Relaxed point defects in MgBe2S3 (Cc)

Each is one defect in a periodic cell, named by the atoms that it adds and removes. Nearby atoms may have rearranged, and its site needn't be the most stable one. Unless it was free, the lattice is the bulk crystal's, which may come from another functional.

As in place of one S atom (AsBe32Mg16S47, charge -1), relaxed in r2SCAN:
96
Lattice="3.8927 0 -11.7803 -12.5292 0 0.0063 -6.2646 10.9771 0.0032" pbc="T T T"
Mg -2.396 0.972 -11.763
Mg -8.612 1.008 -11.733
S -6.592 4.383 -11.275
S -0.348 4.373 -11.225
S -9.726 9.842 -11.223
S -3.456 9.881 -11.219
S -9.81 2.98 -11.06
S -6.305 0.847 -11.04
S -0.096 0.887 -11.025
S -3.511 2.975 -11.029
S -9.467 6.371 -11.012
S -3.21 6.387 -11.01
S -12.896 8.435 -11.023
S -6.626 8.462 -11.031
Be -6.429 0.89 -8.883
Be -0.216 0.905 -8.876
Be -9.643 2.833 -8.881
Be -3.368 2.827 -8.866
Mg -6.477 4.53 -8.863
Be -9.573 6.393 -8.859
Be -3.314 6.411 -8.862
Be -12.753 8.284 -8.858
Be -6.483 8.325 -8.869
Mg -0.221 4.508 -8.834
Mg -9.607 9.987 -8.832
Mg -3.321 10.055 -8.825
S -4.399 1.092 -8.299
S 1.758 1.118 -8.311
S -7.565 6.637 -8.289
S -1.31 6.59 -8.284
As -7.631 2.505 -8.084
S -1.358 2.528 -8.086
S -10.482 4.629 -8.056
S -4.169 4.626 -8.066
S -10.739 8.007 -8.078
S -4.464 8.042 -8.091
S -13.556 10.042 -8.056
S -7.324 10.093 -8.062
Mg -10.526 1.002 -5.935
Mg -4.345 0.995 -5.917
Be -7.473 2.67 -5.912
Be -1.196 2.663 -5.931
Be -10.554 4.583 -5.919
Be -4.291 4.577 -5.923
Mg -7.457 6.424 -5.911
Mg -13.712 6.454 -5.895
Be -10.585 8.163 -5.923
Be -4.333 8.174 -5.933
Be -13.679 10.061 -5.917
Be -7.411 10.072 -5.923
S -8.571 4.382 -5.281
S -2.276 4.371 -5.333
S -11.666 9.865 -5.323
S -5.398 9.893 -5.34
S -8.28 0.855 -5.068
S -2.035 0.883 -5.123
S -11.711 2.953 -5.142
S -5.439 2.975 -5.105
S -11.423 6.384 -5.114
S -5.159 6.384 -5.124
S -14.844 8.437 -5.134
S -8.562 8.443 -5.144
Be -8.393 0.887 -2.964
Be -2.128 0.92 -2.982
Be -11.566 2.815 -2.987
Be -5.301 2.827 -2.981
Mg -2.154 4.512 -2.951
Be -11.519 6.41 -2.98
Be -5.264 6.407 -2.983
Be -14.698 8.295 -2.984
Be -8.427 8.316 -2.991
Mg -5.286 10.032 -2.954
Mg -8.441 4.527 -2.917
Mg -11.554 10.022 -2.939
S -6.386 1.122 -2.367
S -0.128 1.126 -2.372
S -9.518 6.63 -2.379
S -3.253 6.594 -2.388
S -9.554 2.513 -2.198
S -3.296 2.533 -2.201
S -12.388 4.612 -2.19
S -6.136 4.616 -2.169
S -12.682 8.021 -2.195
S -6.412 8.034 -2.198
S -15.523 10.066 -2.169
S -9.255 10.099 -2.178
Be -3.154 2.674 -0.055
Be -9.415 2.658 -0.042
Be -12.501 4.571 -0.042
Be -6.242 4.587 -0.03
Mg -15.657 6.448 0.008
Mg -9.397 6.466 0.002
Be -12.531 8.152 -0.037
Be -6.274 8.173 -0.035
Be -15.624 10.044 -0.039
Be -9.358 10.078 -0.033

As in place of one S atom (AsBe32Mg16S47, atomic moments summing to 0.5 μB), relaxed in r2SCAN:
96
Lattice="3.8927 0 -11.7803 -12.5292 0 0.0063 -6.2646 10.9771 0.0032" pbc="T T T"
Mg -8.627 0.975 -11.759
Mg -5.527 6.432 -11.774
S -6.625 4.325 -11.192
S -0.354 4.362 -11.232
S -9.727 9.834 -11.237
S -3.465 9.857 -11.226
S -6.31 0.825 -11.062
S -9.818 2.962 -11.082
S -0.092 0.874 -11.02
S -3.511 2.955 -11.032
S -9.47 6.362 -11.012
S -3.229 6.363 -11.012
S -12.902 8.42 -11.039
S -6.634 8.438 -11.028
Be -9.702 2.87 -8.954
Be -6.384 0.81 -8.935
Be -0.2 0.906 -8.88
Be -3.359 2.797 -8.88
Be -9.603 6.401 -8.871
Be -3.324 6.393 -8.871
Be -12.757 8.275 -8.883
Be -6.486 8.313 -8.873
Mg -0.239 4.512 -8.847
Mg -6.459 4.61 -8.819
Mg -9.582 9.972 -8.85
Mg -3.346 10.008 -8.841
S -4.397 1.07 -8.303
S 1.808 1.119 -8.298
S -7.601 6.634 -8.26
S -1.324 6.591 -8.286
As -7.673 2.395 -8.099
S -1.349 2.52 -8.087
S -10.489 4.626 -8.072
S -4.18 4.587 -8.055
S -10.751 8.011 -8.086
S -4.479 8.01 -8.09
S -13.571 10.047 -8.072
S -7.303 10.088 -8.061
Mg -10.57 0.978 -5.904
Mg -4.324 0.965 -5.912
Be -7.408 2.727 -5.864
Be -1.194 2.661 -5.932
Be -10.554 4.574 -5.926
Be -4.277 4.576 -5.909
Mg -13.706 6.454 -5.893
Mg -7.453 6.465 -5.869
Be -10.593 8.155 -5.928
Be -4.328 8.158 -5.933
Be -13.677 10.058 -5.927
Be -7.414 10.067 -5.919
S -8.553 4.394 -5.302
S -2.27 4.369 -5.337
S -11.677 9.856 -5.331
S -5.404 9.865 -5.336
S -8.273 0.89 -5.131
S -2.026 0.881 -5.124
S -11.711 2.955 -5.141
S -5.416 2.963 -5.107
S -11.416 6.37 -5.12
S -5.152 6.372 -5.123
S -14.842 8.443 -5.148
S -8.582 8.454 -5.135
Be -8.393 0.903 -2.98
Be -2.13 0.907 -2.982
Be -11.568 2.81 -2.985
Be -5.299 2.817 -2.971
Be -11.523 6.396 -2.983
Be -5.26 6.395 -2.979
Be -14.695 8.293 -2.996
Be -8.437 8.307 -2.978
Mg -8.432 4.522 -2.926
Mg -2.152 4.507 -2.949
Mg -11.557 10.005 -2.943
Mg -5.294 10.007 -2.947
S -6.39 1.113 -2.387
S -0.125 1.115 -2.383
S -9.526 6.608 -2.374
S -3.25 6.594 -2.397
S -9.557 2.52 -2.197
S -3.296 2.523 -2.206
S -12.384 4.601 -2.177
S -6.133 4.603 -2.174
S -12.685 8.007 -2.203
S -6.423 8.012 -2.199
S -15.519 10.073 -2.196
S -9.262 10.09 -2.172
Be -3.174 2.66 -0.066
Be -15.62 10.023 -0.063
Mg -6.282 0.958 -0.001
Be -9.407 2.637 -0.039
Be -12.517 4.564 -0.04
Be -6.248 4.573 -0.036
Mg -15.66 6.435 -0.005
Be -12.535 8.142 -0.047
Be -6.284 8.147 -0.042
Be -9.366 10.058 -0.033

Ag in place of one Mg atom (AgBe16Mg7S24, charge -1), loosely relaxed in r2SCAN:
48
Lattice="-5.0787 5.4885 5.8917 -5.0787 -5.4885 5.8917 7.4506 5.4885 5.8854" pbc="T T T"
Mg -0.958 -0.949 2.876
S -2.072 1.122 3.473
S 1.028 2.528 3.653
Be 1.17 2.661 5.803
Be 4.348 4.55 5.81
Ag -5.087 -4.585 5.922
Mg -1.969 0.962 5.854
Be -1.911 4.592 5.851
S -3.046 -1.129 6.421
S 0.105 4.362 6.426
S 0.322 0.882 6.603
S -3.082 2.956 6.62
S 3.161 2.952 6.582
Be -6.076 -2.658 8.739
Mg -2.913 -0.976 8.802
Be -6.031 0.923 8.785
Be 0.26 0.935 8.754
Be -2.93 2.819 8.77
Be 3.324 2.808 8.754
Mg 0.225 4.516 8.814
Be -2.862 6.406 8.757
Be 3.378 6.402 8.762
S 2.237 1.144 9.291
S -4.013 1.111 9.373
S -0.858 6.606 9.396
S -6.891 -0.873 9.598
S -0.621 -0.876 9.557
S -7.18 2.545 9.561
S -0.925 2.536 9.561
S -3.751 4.608 9.576
S 2.514 4.607 9.573
S 2.223 8.017 9.551
Be -7.037 2.647 11.72
Be -0.75 2.683 11.734
Be 2.386 4.539 11.727
Be -3.86 4.576 11.719
Be 2.339 8.138 11.717
Mg -3.884 0.964 11.761
Mg -0.756 6.451 11.783
S -1.87 4.376 12.335
S 1.211 9.74 12.321
S -1.593 0.877 12.515
S -5.008 2.957 12.506
S 1.204 3.006 12.52
S 1.536 6.348 12.529
S -7.774 0.879 12.555
Be -4.863 2.819 14.662
Mg -1.748 4.561 14.745

Ag in place of one Mg atom (AgBe16Mg7S24, charge +1, atomic moments summing to 1.4 μB), loosely relaxed in r2SCAN:
48
Lattice="-5.0787 5.4885 5.8917 -5.0787 -5.4885 5.8917 7.4506 5.4885 5.8854" pbc="T T T"
Mg -0.961 -0.97 2.928
S -2.051 1.12 3.475
S 1.025 2.539 3.695
Be -5.013 -0.876 5.82
Be 1.166 2.68 5.843
Be -1.931 4.547 5.838
Be 4.345 4.561 5.833
Mg -1.91 0.97 5.869
S -3.023 -1.101 6.435
S 0.089 4.385 6.44
S -3.072 2.941 6.624
S 3.185 2.95 6.635
S 0.387 0.88 6.672
Be -6.044 -2.674 8.796
Mg -2.923 -0.959 8.822
Be -6.026 0.914 8.79
Be 0.184 0.912 8.818
Be -2.941 2.812 8.78
Be 3.343 2.852 8.799
Mg 0.221 4.516 8.823
Be -2.938 6.4 8.835
Be 3.39 6.404 8.769
S -4.023 1.12 9.379
S 2.216 1.141 9.36
S -0.905 6.6 9.351
S -6.893 -0.879 9.586
S -0.627 -0.897 9.593
S -7.192 2.525 9.568
S -0.932 2.538 9.574
S -3.759 4.597 9.606
S 2.516 4.625 9.577
S 2.207 7.989 9.554
Be -7.046 2.697 11.713
Be -0.771 2.662 11.714
Be -3.864 4.556 11.744
Be 2.387 8.088 11.7
Ag 2.28 0.93 11.835
Mg -3.863 0.967 11.761
Mg -0.769 6.445 11.756
S 1.285 9.731 12.308
S -1.846 4.358 12.353
S -1.561 0.872 12.526
S -5.021 2.942 12.519
S 1.271 3.049 12.494
S 1.522 6.353 12.531
S -7.832 0.89 12.566
Be -4.882 2.808 14.664
Mg -1.742 4.501 14.753

Ag in place of one Mg atom (AgBe16Mg7S24, charge +3), loosely relaxed in r2SCAN:
48
Lattice="-5.0787 5.4885 5.8917 -5.0787 -5.4885 5.8917 7.4506 5.4885 5.8854" pbc="T T T"
Mg -0.9 -1.015 2.988
S -2.022 1.116 3.394
S 1.003 2.529 3.682
S -4.339 -4.556 5.092
Be -4.928 -0.91 5.736
Mg -1.918 0.991 5.815
Be 1.12 2.682 5.846
Be 4.263 4.425 5.789
Be -1.831 4.513 5.765
S -2.983 -1.117 6.373
S 0.135 4.416 6.391
S 3.128 2.867 6.624
S -3.057 2.98 6.562
S 0.342 0.9 6.735
Be 3.627 3.167 8.61
Be -5.965 0.894 8.705
Be -0.263 0.889 8.686
Be -2.933 2.849 8.725
Be 3.403 6.429 8.744
Be -6.035 -2.613 8.783
Mg -2.939 -0.999 8.768
Mg 0.241 4.538 8.753
Be -2.981 6.408 8.854
S -3.976 1.129 9.287
S -0.945 6.595 9.255
S -7.171 2.487 9.506
S 2.547 4.616 9.517
S 2.2 7.985 9.517
S -6.825 -0.856 9.564
S -0.61 -0.912 9.575
S -0.92 2.594 9.597
S -3.728 4.609 9.615
Be 2.449 8.067 11.618
Mg -3.831 0.985 11.662
Be -6.964 2.731 11.653
Be -0.861 2.842 11.747
Mg -0.775 6.416 11.663
Be -3.882 4.583 11.777
Ag 1.196 0.878 12.263
S -7.852 0.874 12.379
S 1.133 9.503 12.387
S -1.495 0.881 12.497
S -5.004 2.932 12.464
S 1.157 3.22 12.513
S -1.932 4.465 12.48
S 1.515 6.323 12.46
Be -4.882 2.781 14.586
Mg -1.701 4.519 14.918

Ag in place of one Mg atom (AgBe16Mg7S24, charge -3), loosely relaxed in r2SCAN:
48
Lattice="-5.0787 5.4885 5.8917 -5.0787 -5.4885 5.8917 7.4506 5.4885 5.8854" pbc="T T T"
Mg -1.003 -0.984 2.911
S -2.058 1.131 3.491
S 1.026 2.553 3.653
Be 1.158 2.69 5.799
Be 4.319 4.542 5.827
Mg -1.999 0.969 5.872
Be -1.893 4.612 5.875
Ag -5.103 -4.568 6.023
S -3.024 -1.134 6.453
S 3.107 2.961 6.517
S 0.119 4.404 6.453
S 0.312 0.883 6.597
S -3.044 2.994 6.634
Be -6.908 0.869 8.438
Be 3.716 1.958 8.383
Be -6.082 -2.641 8.754
Mg -2.938 -0.911 8.836
Be 0.239 0.93 8.754
Be -2.881 2.804 8.807
Be -2.832 6.424 8.813
Be 3.352 6.448 8.824
Mg 0.313 4.578 8.851
S 2.148 1.129 9.389
S -3.914 1.157 9.39
S -0.864 2.588 9.538
S -0.842 6.617 9.487
S 2.277 8.16 9.524
S -6.884 -0.909 9.646
S -0.635 -0.869 9.574
S -3.773 4.623 9.562
S 2.536 4.715 9.597
S -7.153 2.549 9.658
Mg -3.834 0.988 11.715
Be -0.74 2.662 11.703
Be -3.903 4.548 11.69
Be 2.415 4.608 11.666
Be 2.373 8.178 11.684
Be -7.016 2.647 11.77
Mg -0.713 6.405 11.973
S -1.933 4.296 12.225
S 1.188 9.73 12.349
S -1.563 0.886 12.54
S 1.198 3.07 12.531
S 1.658 6.388 12.48
S -7.772 0.889 12.606
S -5.006 2.936 12.555
Mg -1.658 4.736 14.578
Be -4.837 2.828 14.72

Ag in place of one Mg atom (AgBe16Mg7S24, atomic moments summing to 0.7 μB), loosely relaxed in r2SCAN:
48
Lattice="-5.0787 5.4885 5.8917 -5.0787 -5.4885 5.8917 7.4506 5.4885 5.8854" pbc="T T T"
Mg -0.951 -0.968 2.882
S -2.052 1.118 3.446
S 1.036 2.528 3.658
Mg -1.94 0.969 5.838
Be 1.173 2.667 5.815
Be 4.345 4.548 5.811
Be -1.913 4.578 5.84
S -3.03 -1.114 6.411
S 0.102 4.366 6.414
S 0.345 0.881 6.629
S -3.075 2.95 6.606
S 3.171 2.936 6.622
Be -6.042 -2.672 8.746
Be 3.391 6.41 8.743
Mg -2.93 -0.965 8.794
Be -6.027 0.919 8.773
Be 0.178 0.925 8.774
Be -2.945 2.823 8.762
Be 3.33 2.841 8.785
Mg 0.217 4.526 8.797
Be -2.867 6.403 8.773
S 2.171 1.153 9.347
S -4.023 1.12 9.365
S -0.868 6.608 9.383
S 2.22 8.007 9.54
S -6.887 -0.881 9.57
S -0.64 -0.89 9.564
S -7.192 2.534 9.551
S -0.944 2.55 9.552
S -3.754 4.611 9.58
S 2.513 4.626 9.56
Be -7.036 2.659 11.719
Be -0.771 2.683 11.705
Be -3.861 4.568 11.724
Be 2.428 4.591 11.694
Be 2.375 8.113 11.691
Ag 2.315 0.935 11.792
Mg -3.878 0.966 11.751
Mg -0.751 6.449 11.761
S -1.862 4.379 12.349
S 1.247 9.741 12.277
S -7.807 0.88 12.546
S -1.576 0.876 12.503
S -5.012 2.954 12.502
S 1.234 3.04 12.462
S 1.538 6.355 12.52
Be -4.871 2.813 14.649
Mg -1.748 4.539 14.754

Ag in place of one Mg atom (AgBe16Mg7S24, charge +2, atomic moments summing to 0.7 μB), loosely relaxed in r2SCAN:
48
Lattice="-5.0787 5.4885 5.8917 -5.0787 -5.4885 5.8917 7.4506 5.4885 5.8854" pbc="T T T"
Mg -1.051 -0.963 2.915
S -2.124 1.091 3.491
S 0.976 2.459 3.661
Be 1.099 2.682 5.769
Be -1.899 4.471 5.844
Be 4.346 4.699 5.813
Ag -5.01 -4.553 5.858
Mg -1.959 0.923 5.865
S -3.053 -1.188 6.399
S 0.09 4.362 6.445
S 3.142 3.042 6.471
S -3.084 2.912 6.637
S 0.372 0.893 6.71
S -2.698 6.252 6.732
Be 2.974 3.227 8.457
Be -0.254 0.904 8.65
Be -6.073 -2.771 8.722
Mg -2.956 -1.056 8.803
Be -5.901 0.701 8.755
Be -2.974 2.811 8.772
Mg 0.108 4.594 8.814
Be 3.334 6.519 8.761
Be -2.959 6.333 8.864
S -3.969 1.071 9.38
S -0.939 6.653 9.411
S 3.479 1.565 9.505
S -6.806 -1 9.595
S -0.635 -0.847 9.578
S -0.939 2.57 9.582
S -3.847 4.544 9.632
S 2.411 4.765 9.563
S 2.199 8.111 9.584
S -7.082 2.248 9.708
Be 2.37 4.537 11.725
Be 2.368 8.145 11.734
Mg -3.887 0.949 11.764
Be -0.79 2.71 11.755
Be -3.893 4.545 11.768
Mg -0.756 6.47 11.8
Be -6.991 2.6 11.906
S -1.893 4.415 12.347
S 1.254 9.824 12.331
S -1.61 0.941 12.535
S 1.196 2.968 12.467
S 1.538 6.346 12.538
S -5.014 2.93 12.567
Be -4.872 2.83 14.687
Mg -1.609 4.514 14.711

Ge in place of one S atom (Be16GeMg8S23, charge -2), relaxed in r2SCAN:
48
Lattice="-5.0787 5.4885 5.8917 -5.0787 -5.4885 5.8917 7.4506 5.4885 5.8854" pbc="T T T"
Mg -0.908 -0.822 2.963
S -2.228 1.152 3.407
Ge 0.911 2.387 3.682
Mg -1.757 1.077 5.747
Be -5.021 -0.876 5.841
Be 1.177 2.64 5.835
Be -1.892 4.576 5.799
Be 4.346 4.568 5.874
Mg -5.01 -4.432 6.046
S -2.976 -1.022 6.364
S 0.073 4.342 6.483
S -3.059 2.942 6.601
S 3.216 2.963 6.707
S 0.405 0.831 6.779
Be -6.119 -2.633 8.739
Be -2.859 6.376 8.75
Mg -2.968 -1.102 8.804
Be -6.022 0.934 8.784
Be -2.94 2.738 8.78
Be 3.377 2.83 8.822
Mg 0.198 4.48 8.841
Be 3.27 6.397 8.763
Be 0.266 0.86 8.876
S -4.015 1.063 9.344
S -0.834 6.565 9.381
S 2.269 1.151 9.498
S -0.633 -0.902 9.635
S -6.948 -0.83 9.568
S -0.933 2.492 9.579
S -7.127 2.604 9.563
S -3.704 4.502 9.594
S 2.478 4.601 9.592
S 2.179 8.047 9.574
Mg -3.942 0.905 11.717
Be -7.013 2.712 11.718
Be -0.788 2.684 11.704
Be -3.85 4.559 11.743
Be 2.372 8.188 11.736
Mg -0.795 6.482 11.751
S 1.304 9.911 12.349
S -1.855 4.382 12.351
S -7.768 0.868 12.491
S -1.655 0.889 12.51
S -5.002 2.935 12.527
S 1.182 3.024 12.458
S 1.518 6.407 12.521
Be -4.897 2.809 14.697
Mg -1.773 4.565 14.745

Ge in place of one S atom (Be16GeMg8S23), relaxed in r2SCAN:
48
Lattice="-5.0787 5.4885 5.8917 -5.0787 -5.4885 5.8917 7.4506 5.4885 5.8854" pbc="T T T"
Mg -0.926 -0.905 2.947
S -2.227 1.067 3.489
Ge 0.863 2.181 3.705
Be 1.406 3.011 5.823
Be -1.889 4.537 5.797
Mg -4.998 -4.466 5.93
Be -5.078 -0.914 5.942
Mg -1.975 0.867 5.865
S 0.467 1.1 5.89
Be 4.403 4.625 5.925
S 0.107 4.458 6.475
S -3.097 -1.181 6.649
S -3.04 2.89 6.588
S 3.294 3.024 6.721
Be -2.94 2.676 8.715
Be -2.79 6.233 8.713
Be -6.222 -2.718 8.779
Be -6.057 0.924 8.818
Be 3.276 6.383 8.799
Be 3.368 2.875 8.858
Mg 0.24 4.502 8.851
Mg -3.009 -1.074 9.126
Be 0.238 0.923 9.295
S -4.054 1.074 9.415
S 2.233 1.13 9.372
S -0.816 6.597 9.35
S -3.668 4.435 9.466
S -6.952 -0.875 9.577
S -0.939 2.523 9.588
S -7.173 2.59 9.623
S 2.184 8.037 9.58
S -0.634 -0.881 9.656
S 2.487 4.594 9.679
Be -3.791 4.613 11.542
Mg -0.758 6.505 11.736
Be 2.378 8.167 11.741
Mg -3.952 1.085 11.802
Be -7.032 2.698 11.778
Be -0.812 2.7 11.762
S -1.864 4.425 12.306
S 1.34 9.914 12.338
S -7.778 0.839 12.491
S -1.655 0.908 12.544
S 1.168 2.947 12.508
S -5.023 3.117 12.52
S 1.515 6.401 12.566
Be -4.856 2.842 14.673
Mg -1.767 4.519 14.698

Ge in place of one S atom (Be16GeMg8S23, charge +2), loosely relaxed in r2SCAN:
48
Lattice="-5.0787 5.4885 5.8917 -5.0787 -5.4885 5.8917 7.4506 5.4885 5.8854" pbc="T T T"
Mg -0.96 -1.011 2.875
S -2.063 1.093 3.449
Ge 1.242 2.063 3.914
Mg -1.901 0.857 5.845
Be -1.897 4.461 5.8
Mg -5.028 -4.511 5.852
Be -5.045 -0.861 5.9
S 0.601 1.085 5.942
Be 4.423 4.643 5.907
Be 1.397 3.041 6.116
S -3.07 -1.175 6.591
S -3.038 2.835 6.563
S 0.073 4.495 6.555
S 3.323 3.076 6.773
Be -6.587 -2.63 8.514
Be -2.903 5.955 8.532
Be -2.942 2.615 8.689
Be -6.06 0.929 8.79
Be 3.317 6.404 8.771
Be 3.355 2.906 8.888
Mg -2.965 -0.986 9.018
Mg 0.142 4.643 8.953
Be 0.241 0.967 9.278
S 2.232 1.148 9.323
S -4.078 1.055 9.428
S -3.73 4.336 9.478
S -1.151 6.775 9.46
S -6.904 -0.932 9.553
S -0.635 -0.836 9.642
S -7.198 2.55 9.629
S -0.947 2.556 9.556
S 2.142 7.985 9.559
S 2.475 4.66 9.658
Be -3.764 4.513 11.575
Be -0.821 2.679 11.705
Be 2.372 8.13 11.711
Mg -3.907 1.071 11.808
Be -7.024 2.68 11.761
Mg -0.792 6.51 11.858
S -1.844 4.383 12.318
S 1.353 9.88 12.286
S -7.815 0.783 12.418
S 1.208 2.955 12.412
S -1.608 0.914 12.538
S -5.037 3.073 12.534
S 1.51 6.391 12.558
Be -4.92 2.893 14.664
Mg -1.824 4.505 14.723

Ge in place of one S atom (Be16GeMg8S23, charge +4), relaxed in r2SCAN:
48
Lattice="-5.0787 5.4885 5.8917 -5.0787 -5.4885 5.8917 7.4506 5.4885 5.8854" pbc="T T T"
Mg -0.841 -0.976 2.939
Be -0.773 2.755 2.977
S -1.962 1.111 3.463
S 1.173 2.52 3.679
Mg -1.759 1.173 5.815
Be 1.245 2.679 5.84
Be 4.384 4.576 5.806
Mg -5.04 -4.62 5.855
Ge -4.364 -0.806 5.981
Be -1.923 4.542 5.951
S 0.085 4.334 6.389
S 0.442 0.854 6.645
S -3.112 2.944 6.616
S 3.206 3.023 6.657
Be 0.298 0.893 8.778
Be -5.93 0.952 8.843
Be -2.894 2.808 8.765
Be 3.425 2.791 8.776
Mg 0.299 4.484 8.794
Be -2.786 6.375 8.781
Be 3.493 6.459 8.754
Mg -2.809 -0.973 8.883
S -3.944 1.079 9.339
S -0.789 6.572 9.285
S 2.277 1.177 9.397
S -6.866 -0.906 9.459
S -0.89 2.51 9.49
S -0.539 -0.902 9.556
S -7.101 2.542 9.6
S -3.638 4.596 9.609
S 2.648 4.628 9.573
S 2.245 7.963 9.571
Be -0.988 2.579 11.522
Be -6.689 2.27 11.589
Mg -0.846 6.6 11.614
Be 2.4 8.275 11.641
Be -3.908 4.596 11.666
Mg -3.833 0.906 11.752
S 1.28 9.83 12.34
S -1.602 4.379 12.391
S -7.831 0.872 12.522
S -1.531 0.893 12.514
S -4.973 2.965 12.487
S 1.542 3.006 12.565
S 1.464 6.331 12.564
Be 0.351 4.556 13.204
Be -4.821 2.792 14.658
Mg -1.859 4.534 14.831

Ge in place of one S atom (Be16GeMg8S23, charge -1, atomic moments summing to 0.5 μB), loosely relaxed in r2SCAN:
48
Lattice="-5.0787 5.4885 5.8917 -5.0787 -5.4885 5.8917 7.4506 5.4885 5.8854" pbc="T T T"
Mg -0.943 -0.897 2.95
S -2.116 1.154 3.482
Ge 0.961 2.365 3.655
Be -1.887 4.552 5.802
Mg -1.906 0.966 5.866
Be 1.251 2.72 5.857
Be 4.364 4.588 5.875
Mg -5.025 -4.448 5.98
S -3.047 -1.112 6.466
S 0.09 4.366 6.48
S -3.072 2.938 6.622
S 0.371 0.882 6.686
S 3.235 2.981 6.704
Be -6.106 -2.593 8.7
Be -2.83 6.295 8.736
Be -6.045 0.936 8.801
Be 0.244 0.898 8.82
Be -2.947 2.766 8.785
Be 3.365 2.837 8.828
Mg 0.232 4.48 8.847
Be 3.347 6.417 8.796
Mg -2.957 -0.982 8.884
S -4.043 1.103 9.398
S 2.243 1.155 9.449
S -0.826 6.56 9.378
S -0.631 -0.892 9.624
S -6.945 -0.84 9.57
S -0.947 2.506 9.572
S -7.158 2.583 9.599
S -3.732 4.525 9.594
S 2.513 4.622 9.612
S 2.203 8.043 9.582
Be -0.804 2.688 11.706
Be -3.864 4.577 11.739
Be 2.393 4.603 11.743
Be 2.368 8.184 11.739
Mg -3.924 0.952 11.785
Be -7.023 2.673 11.751
Mg -0.787 6.479 11.756
S -1.873 4.388 12.341
S 1.305 9.909 12.341
S -7.788 0.832 12.492
S -1.623 0.897 12.54
S -5.021 2.965 12.541
S 1.17 3.007 12.452
S 1.517 6.405 12.542
Be -4.885 2.805 14.696
Mg -1.775 4.567 14.732

Ge in place of one S atom (Be16GeMg8S23, charge +1, atomic moments summing to 0.6 μB), relaxed in r2SCAN:
48
Lattice="-5.0787 5.4885 5.8917 -5.0787 -5.4885 5.8917 7.4506 5.4885 5.8854" pbc="T T T"
Mg -0.947 -0.98 2.906
S -2.158 1.052 3.477
Ge 0.926 2.16 3.801
Be -1.894 4.502 5.802
Mg -5.019 -4.502 5.873
Be -5.063 -0.9 5.922
Mg -1.96 0.852 5.865
S 0.508 1.104 5.9
Be 4.406 4.626 5.911
Be 1.382 3.036 5.957
S 0.086 4.488 6.519
S -3.09 -1.188 6.63
S -3.04 2.866 6.574
S 3.295 3.039 6.729
Be -2.842 6.116 8.623
Be -6.338 -2.707 8.671
Be -2.935 2.659 8.7
Be -6.056 0.919 8.8
Be 3.297 6.386 8.783
Be 3.353 2.875 8.858
Mg 0.202 4.566 8.904
Mg -2.994 -1.019 9.082
Be 0.232 0.931 9.284
S 2.228 1.121 9.332
S -4.065 1.08 9.42
S -0.944 6.66 9.379
S -3.698 4.406 9.462
S -6.913 -0.917 9.567
S -0.639 -0.874 9.646
S -0.939 2.534 9.576
S -7.194 2.556 9.621
S 2.173 8.009 9.564
S 2.488 4.614 9.668
Be -3.781 4.575 11.548
Be -0.816 2.686 11.741
Be 2.374 8.143 11.72
Mg -3.933 1.088 11.805
Be -7.031 2.687 11.766
Mg -0.771 6.506 11.769
S -1.855 4.407 12.303
S 1.34 9.888 12.309
S -7.807 0.816 12.453
S -1.635 0.905 12.539
S 1.194 2.935 12.475
S -5.032 3.108 12.519
S 1.512 6.388 12.558
Be -4.883 2.85 14.66
Mg -1.773 4.499 14.699

Ge in place of one S atom (Be16GeMg8S23, charge +3, atomic moments summing to 0.5 μB), loosely relaxed in r2SCAN:
48
Lattice="-5.0787 5.4885 5.8917 -5.0787 -5.4885 5.8917 7.4506 5.4885 5.8854" pbc="T T T"
Mg -0.899 -1.079 2.826
S -1.629 1.216 3.464
Ge 0.636 1.882 3.905
Be -1.903 4.5 5.819
Mg -5.024 -4.498 5.864
Be -5.032 -0.825 5.871
Mg -1.952 0.877 5.902
Be 4.4 4.615 5.887
S 0.531 1.039 6.1
Be 1.341 2.89 6.432
S -3.068 -1.175 6.544
S 0.123 4.464 6.481
S -3.04 2.887 6.566
S 3.317 3.019 6.744
Be -6.566 -2.435 8.466
Be -2.72 6.031 8.618
Be -2.917 2.653 8.688
Be 3.095 6.413 8.677
Be -6.038 0.968 8.779
Mg -3.044 -1.045 8.934
Be 3.384 2.878 8.868
Mg 0.214 4.604 8.911
Be 0.185 0.924 9.286
S 2.186 1.17 9.342
S -4.047 1.067 9.399
S -0.956 6.686 9.414
S -3.688 4.425 9.506
S -0.709 -0.892 9.633
S -6.947 -0.822 9.568
S -7.184 2.559 9.626
S -0.943 2.562 9.553
S 2.555 4.676 9.624
S 2.198 8.029 9.554
Be -3.754 4.504 11.617
Be -0.804 2.718 11.698
Be 2.383 8.151 11.705
Mg -3.857 1.076 11.777
Be -6.998 2.681 11.755
Mg -0.743 6.478 11.8
S 1.333 9.885 12.25
S -1.836 4.394 12.327
S 1.222 3.007 12.374
S -7.81 0.832 12.485
S -5.012 3.055 12.525
S 1.542 6.414 12.546
S -1.549 0.921 12.562
Be -4.896 2.863 14.649
Mg -1.83 4.573 14.713

Cu in place of one Mg atom (Be16CuMg7S24, charge -1), relaxed in r2SCAN:
48
Lattice="-5.0787 5.4885 5.8917 -5.0787 -5.4885 5.8917 7.4506 5.4885 5.8854" pbc="T T T"
Mg -0.953 -0.941 2.863
S -2.073 1.115 3.503
S 1.023 2.524 3.678
Be 1.18 2.67 5.831
Be -1.951 4.604 5.848
Be 4.394 4.571 5.846
Mg -1.936 0.961 5.885
S -3.042 -1.12 6.438
S 0.081 4.373 6.436
S -3.078 2.95 6.633
S 3.19 2.953 6.623
S 0.362 0.88 6.657
Be -6.068 -2.685 8.733
Be -2.906 6.402 8.734
Mg -2.915 -0.982 8.819
Be -6.036 0.916 8.787
Be 0.284 0.926 8.817
Be -2.929 2.815 8.788
Be 3.32 2.79 8.8
Mg 0.218 4.511 8.824
Be 3.376 6.4 8.792
S -4.016 1.107 9.383
S -0.893 6.597 9.373
S 2.242 1.145 9.458
S -6.893 -0.889 9.584
S -0.624 -0.885 9.586
S -7.172 2.55 9.561
S -0.921 2.53 9.585
S -3.755 4.602 9.598
S 2.505 4.603 9.592
S 2.21 8.017 9.567
Be -7.077 2.635 11.724
Be 2.388 4.516 11.743
Be -3.847 4.561 11.743
Be 2.337 8.184 11.733
Cu 2.375 0.94 11.763
Mg -3.883 0.964 11.772
Be -0.716 2.657 11.759
Mg -0.767 6.444 11.768
S 1.314 9.913 12.278
S -1.845 4.358 12.364
S -7.944 0.88 12.506
S -1.596 0.873 12.542
S -5.029 2.945 12.518
S 1.288 2.871 12.491
S 1.524 6.36 12.532
Be -4.876 2.811 14.672
Mg -1.763 4.574 14.778
